Relaxed structures from a DFT study of the aqueous equilibrium [In(C6H4O2)(H2O)4]⁺ + C6H4O2²⁻ ⇌ [In(C6H4O2)2(H2O)2]⁻ + 2 H2O; ligand, in any protonation state: catecholate

They can include metastable forms and fragments. Learned potentials proposed many of the starting structures.

A dissolved species (12 C, 12 H, 1 In and 6 O atoms, charge -1, singlet), relaxed in B3LYP-D4 in a continuum of water:
31
pbc="F F F"
In -0.209 -0.141 0.634
O 1.669 -1.066 1.028
C 1.913 -2.065 0.161
C 3.082 -2.835 0.23
C 3.324 -3.871 -0.686
C 2.388 -4.147 -1.686
C 1.21 -3.389 -1.769
C 0.949 -2.35 -0.863
O -0.173 -1.614 -0.927
H 3.808 -2.608 1.016
H 4.245 -4.456 -0.612
H 2.567 -4.95 -2.406
H 0.47 -3.596 -2.548
O -2.121 0.779 0.493
C -2.032 2.012 -0.039
C -3.156 2.838 -0.179
C -3.046 4.123 -0.733
C -1.801 4.595 -1.155
C -0.664 3.782 -1.021
C -0.752 2.495 -0.47
O 0.324 1.704 -0.333
H -4.125 2.457 0.156
H -3.938 4.748 -0.832
H -1.704 5.594 -1.588
H 0.317 4.141 -1.346
O 0.095 0.882 2.727
O -1.33 -1.708 1.966
H 0.132 1.85 2.644
H -1.607 -1.359 2.83
H 0.939 0.631 3.14
H -0.773 -2.478 2.169

A dissolved species (12 C, 10 H, 1 In and 5 O atoms, charge -1, singlet), relaxed in B3LYP-D4 in a continuum of water:
28
pbc="F F F"
In -0.063 0.27 0.091
O -0.706 0.464 -1.919
C 0.313 0.842 -2.714
C 0.132 1.093 -4.081
C 1.208 1.486 -4.892
C 2.481 1.633 -4.336
C 2.682 1.386 -2.969
C 1.619 0.991 -2.145
O 1.789 0.744 -0.833
H -0.87 0.976 -4.504
H 1.042 1.677 -5.955
H 3.325 1.94 -4.96
H 3.674 1.497 -2.522
O -1.861 -0.525 0.89
C -1.621 -1.204 2.028
C -2.653 -1.788 2.774
C -2.379 -2.495 3.955
C -1.06 -2.622 4.4
C -0.014 -2.043 3.666
C -0.27 -1.335 2.484
O 0.719 -0.774 1.762
H -3.681 -1.682 2.415
H -3.2 -2.944 4.521
H -0.837 -3.172 5.319
H 1.022 -2.136 4.004
O -0.432 2.373 0.883
H -0.709 2.399 1.815
H 0.349 2.951 0.825

A dissolved species (12 C, 14 H, 1 In and 7 O atoms, charge -1, singlet), relaxed in B3LYP-D4 in a continuum of water:
34
pbc="F F F"
In 0.409 -0.299 -0.111
O 1.106 1.494 -1.035
C 2.447 1.575 -0.967
C 3.152 2.649 -1.528
C 4.552 2.718 -1.451
C 5.264 1.703 -0.806
C 4.575 0.619 -0.238
C 3.178 0.534 -0.305
O 2.503 -0.499 0.232
H 2.584 3.438 -2.031
H 5.078 3.566 -1.897
H 6.354 1.746 -0.74
H 5.121 -0.182 0.269
O -1.619 -0.138 -0.592
C -2.788 -0.403 0.019
C -3.977 -0.127 -0.684
C -5.242 -0.365 -0.136
C -5.344 -0.895 1.153
C -4.176 -1.178 1.871
C -2.892 -0.947 1.342
O -1.799 -1.231 2.077
H -3.882 0.288 -1.692
H -6.139 -0.136 -0.718
H -6.322 -1.089 1.602
H -4.236 -1.592 2.882
O 0.63 -1.399 -2.16
O 0.016 -2.335 0.771
O -0.061 0.604 1.935
H 1.558 -1.615 -2.355
H 0.157 -2.246 -2.2
H -0.777 -2.024 1.384
H 0.728 -2.641 1.356
H 0.651 0.477 2.581
H -0.806 -0.07 2.17

A dissolved species (12 C, 12 H, 1 In and 6 O atoms, charge -1, singlet), relaxed in B3LYP-D4 in a continuum of water:
31
pbc="F F F"
In -0.426 0.346 0.286
O -0.732 -1.613 -0.539
C -1.382 -1.539 -1.712
C -1.734 -2.685 -2.441
C -2.413 -2.586 -3.666
C -2.752 -1.33 -4.175
C -2.409 -0.171 -3.46
C -1.729 -0.25 -2.237
O -1.392 0.851 -1.541
H -1.464 -3.663 -2.033
H -2.675 -3.495 -4.215
H -3.282 -1.242 -5.128
H -2.668 0.818 -3.848
O 1.654 0.754 -0.062
C 2.352 0.674 1.082
C 3.728 0.94 1.135
C 4.44 0.851 2.342
C 3.774 0.494 3.517
C 2.397 0.224 3.486
C 1.671 0.305 2.29
O 0.35 0.048 2.243
H 4.239 1.22 0.208
H 5.512 1.063 2.355
H 4.319 0.422 4.463
H 1.865 -0.058 4.399
O -2.497 0.134 1.367
O -0.724 2.632 0.752
H -3.238 0.298 0.759
H -2.619 0.768 2.094
H -0.534 2.844 1.681
H -1.631 2.946 0.599

A dissolved species (12 C, 12 H, 1 In and 6 O atoms, charge -1, singlet), relaxed in B3LYP-D4 in a continuum of water:
31
pbc="F F F"
In -0.031 0.049 -0.008
O -0.025 1.269 -1.756
C 1.005 0.948 -2.558
C 1.22 1.597 -3.782
C 2.3 1.251 -4.608
C 3.182 0.242 -4.214
C 2.984 -0.42 -2.992
C 1.911 -0.089 -2.153
O 1.708 -0.716 -0.98
H 0.522 2.386 -4.081
H 2.445 1.774 -5.558
H 4.027 -0.036 -4.85
H 3.667 -1.213 -2.672
O -1.727 0.846 1.005
C -1.95 0.186 2.156
C -3.01 0.524 3.009
C -3.229 -0.175 4.206
C -2.382 -1.227 4.563
C -1.315 -1.581 3.722
C -1.079 -0.895 2.522
O -0.061 -1.221 1.706
H -3.666 1.349 2.719
H -4.064 0.108 4.854
H -2.544 -1.778 5.493
H -0.645 -2.403 3.99
O -1.436 -1.473 -1.155
O 1.316 1.644 1.109
H -1.069 -1.746 -2.012
H -1.567 -2.298 -0.659
H 2.26 1.527 0.91
H 1.25 1.571 2.076

A dissolved species (12 C, 14 H, 1 In and 7 O atoms, charge -1, singlet), relaxed in B3LYP-D4 in a continuum of water:
34
pbc="F F F"
In -0.932 1.338 -0.599
O 0.248 1.925 1.092
C 1.523 1.542 1.262
C 2.588 2.432 1.018
C 3.92 2.067 1.24
C 4.22 0.784 1.705
C 3.181 -0.126 1.933
C 1.846 0.229 1.713
O 0.879 -0.697 1.977
H 2.338 3.435 0.66
H 4.72 2.788 1.049
H 5.255 0.484 1.886
H 3.394 -1.139 2.287
O -2.027 0.156 -2.026
C -2.165 -1.115 -1.62
C -2.685 -2.116 -2.454
C -2.814 -3.44 -2.004
C -2.418 -3.78 -0.709
C -1.895 -2.793 0.143
C -1.765 -1.468 -0.289
O -1.279 -0.495 0.503
H -2.99 -1.842 -3.468
H -3.224 -4.2 -2.674
H -2.514 -4.809 -0.352
H -1.583 -3.043 1.161
O 1.023 0.411 -1.6
O -2.832 2.162 0.49
O -0.83 3.05 -1.778
H 1.839 0.721 -1.17
H -2.933 1.806 1.389
H 0.047 -0.571 1.43
H -0.339 3.732 -1.296
H 1.038 -0.555 -1.493
H -2.833 3.128 0.594

A dissolved species (12 C, 12 H, 1 In and 6 O atoms, charge -1, singlet), relaxed in B3LYP-D4 in a continuum of water:
31
pbc="F F F"
In -0.231 -0.19 -0.513
O -0.921 -0.79 1.428
C -0.435 -2.001 1.751
C -0.802 -2.659 2.933
C -0.282 -3.923 3.253
C 0.616 -4.546 2.384
C 0.995 -3.905 1.193
C 0.488 -2.642 0.858
O 0.841 -2.015 -0.279
H -1.507 -2.162 3.607
H -0.585 -4.414 4.182
H 1.027 -5.531 2.623
H 1.697 -4.383 0.504
O 1.254 1.325 -0.174
C 0.779 2.537 -0.508
C 1.575 3.69 -0.448
C 1.059 4.948 -0.8
C -0.268 5.062 -1.221
C -1.08 3.919 -1.29
C -0.583 2.656 -0.941
O -1.349 1.551 -1.003
H 2.613 3.588 -0.117
H 1.701 5.831 -0.743
H -0.679 6.037 -1.498
H -2.121 3.996 -1.619
O 0.442 -0.328 -2.763
O -2.076 -1.352 -1.383
H 0.974 0.444 -3.02
H 1.015 -1.096 -2.923
H -2.097 -1.363 -2.354
H -2.06 -2.287 -1.118

A dissolved species (12 C, 12 H, 1 In and 6 O atoms, charge -1, singlet), relaxed in B3LYP-D4 in a continuum of water:
31
pbc="F F F"
In -0.179 -0.473 0.357
O -0.687 1.614 0.418
C -0.226 2.181 1.545
C -0.487 3.521 1.865
C 0.006 4.095 3.047
C 0.77 3.326 3.928
C 1.041 1.982 3.627
C 0.558 1.392 2.451
O 0.806 0.104 2.151
H -1.088 4.114 1.168
H -0.212 5.143 3.273
H 1.159 3.763 4.852
H 1.638 1.369 4.309
O 1.37 -0.679 -1.113
C 0.88 -1.199 -2.251
C 1.701 -1.481 -3.353
C 1.17 -2.023 -4.534
C -0.198 -2.292 -4.623
C -1.036 -2.018 -3.53
C -0.525 -1.475 -2.344
O -1.315 -1.206 -1.288
H 2.771 -1.266 -3.272
H 1.832 -2.232 -5.379
H -0.621 -2.715 -5.538
H -2.109 -2.224 -3.587
O -2.104 -0.955 1.623
O 0.344 -2.656 1.039
H -2.445 -0.156 2.059
H -2.834 -1.271 1.064
H 0.265 -3.287 0.304
H -0.246 -2.996 1.732

A dissolved species (12 C, 12 H, 1 In and 6 O atoms, charge -1, singlet), relaxed in B3LYP-D4 in a continuum of water:
31
pbc="F F F"
In -0.034 0.045 -0.015
O -0.028 1.263 -1.765
C 1.005 0.944 -2.564
C 1.227 1.601 -3.783
C 2.311 1.258 -4.606
C 3.19 0.245 -4.213
C 2.984 -0.425 -2.996
C 1.907 -0.096 -2.161
O 1.697 -0.73 -0.993
H 0.533 2.393 -4.08
H 2.462 1.786 -5.552
H 4.037 -0.031 -4.846
H 3.665 -1.22 -2.678
O -1.731 0.841 0.998
C -1.95 0.185 2.151
C -3.011 0.523 3.003
C -3.227 -0.172 4.204
C -2.375 -1.219 4.564
C -1.307 -1.571 3.725
C -1.074 -0.889 2.522
O -0.055 -1.215 1.708
H -3.671 1.344 2.709
H -4.063 0.111 4.85
H -2.535 -1.766 5.497
H -0.633 -2.389 3.997
O -1.447 -1.477 -1.153
O 1.315 1.646 1.088
H -1.026 -1.859 -1.941
H -1.688 -2.238 -0.599
H 2.257 1.543 0.873
H 1.265 1.568 2.055

A dissolved species with 12 outer waters (12 C, 36 H, 1 In and 18 O atoms, charge -1, singlet), relaxed in B3LYP-D4 in a continuum of water:
67
pbc="F F F"
In 0.054 -0.285 -0.482
O -0.074 0.924 -2.259
C 0.914 0.61 -3.128
C 0.947 1.137 -4.425
C 1.987 0.805 -5.306
C 3.003 -0.061 -4.892
C 2.981 -0.598 -3.597
C 1.95 -0.276 -2.707
O 1.914 -0.776 -1.452
H 0.147 1.814 -4.733
H 1.997 1.227 -6.314
H 3.816 -0.323 -5.573
H 3.769 -1.277 -3.26
O -1.782 0.285 0.457
C -1.913 -0.279 1.672
C -2.963 0.062 2.534
C -3.068 -0.522 3.805
C -2.118 -1.453 4.229
C -1.058 -1.805 3.378
C -0.944 -1.235 2.104
O 0.076 -1.549 1.274
H -3.698 0.797 2.194
H -3.897 -0.241 4.461
H -2.192 -1.911 5.218
H -0.301 -2.528 3.696
O -0.879 -2.004 -1.681
O 1.167 1.334 0.733
H -1.863 -1.872 -1.775
H -0.735 -2.841 -1.181
H 2.129 1.093 0.687
H 0.933 1.294 1.699
O -3.85 3.063 -1.693
H -4.726 2.807 -1.366
H -3.266 3.062 -0.892
O 3.072 -0.033 3.964
H 3.066 -0.737 3.277
H 3.824 0.534 3.735
O 0.058 -3.921 0.055
H 0.033 -3.137 0.666
H -0.381 -4.648 0.522
O 0.285 3.342 -1.064
H 0.114 2.557 -1.641
H 0.774 2.926 -0.327
O 2.764 -3.207 -0.535
H 2.507 -2.351 -0.958
H 1.906 -3.649 -0.374
O 3.631 0.237 0.38
H 3.481 -0.443 1.067
H 3.157 -0.149 -0.4
O -2.652 0.974 -3.106
H -1.701 0.994 -2.829
H -3.08 1.722 -2.628
O 0.668 1.152 3.394
H 0.052 0.403 3.478
H 1.547 0.784 3.666
O -2.065 2.933 0.371
H -1.266 3.192 -0.147
H -1.997 1.939 0.416
O -1.062 3.412 2.968
H -1.418 3.25 2.066
H -0.434 2.681 3.124
O 2.634 -1.953 2.015
H 1.672 -1.775 1.845
H 2.894 -2.484 1.23
O -3.458 -1.369 -2.047
H -3.851 -1.179 -1.181
H -3.232 -0.475 -2.429

A dissolved species with 12 outer waters (12 C, 38 H, 1 In and 19 O atoms, charge -1, singlet), relaxed in B3LYP-D4 in a continuum of water:
70
pbc="F F F"
In -0.59 0.134 -0.067
O 0.846 0.544 1.516
C 2.166 0.312 1.372
C 3.084 1.375 1.283
C 4.46 1.147 1.167
C 4.948 -0.163 1.13
C 4.053 -1.233 1.216
C 2.678 -1.01 1.337
O 1.868 -2.113 1.452
H 2.693 2.394 1.311
H 5.145 1.996 1.104
H 6.02 -0.355 1.038
H 4.409 -2.265 1.191
O -1.997 -0.88 -1.356
C -1.973 -2.21 -1.166
C -2.618 -3.099 -2.036
C -2.561 -4.485 -1.826
C -1.848 -5 -0.741
C -1.197 -4.125 0.144
C -1.255 -2.74 -0.048
O -0.646 -1.874 0.79
H -3.166 -2.687 -2.889
H -3.073 -5.158 -2.519
H -1.796 -6.079 -0.573
H -0.64 -4.51 1.003
O 0.981 -0.554 -1.567
O -2.309 0.645 1.317
O -0.554 2.043 -0.931
H 1.8 0.003 -1.685
H -2.293 0.07 2.124
H 0.893 -1.947 1.249
H -0.121 2.653 -0.311
H 1.285 -1.488 -1.458
H -2.441 1.589 1.577
O 1.804 -3.168 -1.177
H 0.963 -3.655 -1.184
H 1.969 -3.01 -0.224
O -0.164 2.492 -3.519
H -0.277 2.29 -2.548
H -0.891 3.125 -3.704
O -1.944 -1.323 3.135
H -1.486 -1.683 2.336
H -1.205 -0.91 3.643
O 1.8 -2.476 4.218
H 1.222 -3.209 4.476
H 1.826 -2.509 3.236
O -3.011 2.992 -1.18
H -2.074 2.639 -1.102
H -3.546 2.174 -1.321
O 3.185 0.912 -1.95
H 2.955 1.747 -2.432
H 3.474 1.19 -1.065
O 2.442 3.153 -3.342
H 2.843 3.174 -4.224
H 1.473 2.983 -3.497
O 0.186 3.243 1.858
H 0.413 2.286 1.804
H -0.789 3.282 1.813
O 0.316 -0.073 4.134
H 0.865 -0.878 4.26
H 0.49 0.191 3.196
O -2.66 3.32 1.526
H -2.937 3.34 0.575
H -3.379 3.725 2.032
O -4.244 0.53 -1.609
H -3.437 -0.051 -1.513
H -4.813 0.29 -0.863
O -2.496 4.106 -3.65
H -2.76 3.771 -2.756
H -2.362 5.058 -3.532
